Relaxed crystal structures

Ba5CdAl5 (P-6m2), relaxed in r2SCAN:
{"group": "P-6m2", "cell": {"a": 6.057, "c": 11.499}, "sites": [["Ba", "1a", 0, 0, 0], ["Ba", "2h", "1/3", "2/3", 0.3347], ["Ba", "2i", "2/3", "1/3", 0.2145], ["Cd", "1c", "1/3", "2/3", 0], ["Al", "2g", 0, 0, 0.325], ["Al", "3k", 0.8243, 0.1757, 0.5]]}

Ba3Al3Si2 (Cmcm), relaxed in r2SCAN:
{"group": "Cmcm", "cell": {"a": 4.313, "b": 13.043, "c": 16.997}, "sites": [["Ba", "4c", 0, 0.0148, 0.25], ["Ba", "8f", 0, 0.3325, 0.0943], ["Al", "4c", 0, 0.7306, 0.25], ["Al", "8f", 0, 0.0656, 0.0555], ["Si", "8f", 0, 0.3751, 0.6193]]}

Ba3Al3Si2 (P63/mmc), relaxed in r2SCAN:
{"group": "P6_3/mmc", "cell": {"a": 5.816, "c": 14.658}, "sites": [["Ba", "2a", 0, 0, 0], ["Ba", "4f", "1/3", "2/3", 0.1152], ["Si", "4f", "1/3", "2/3", 0.6133], ["Al", "6h", 0.8392, 0.6784, 0.25]]}
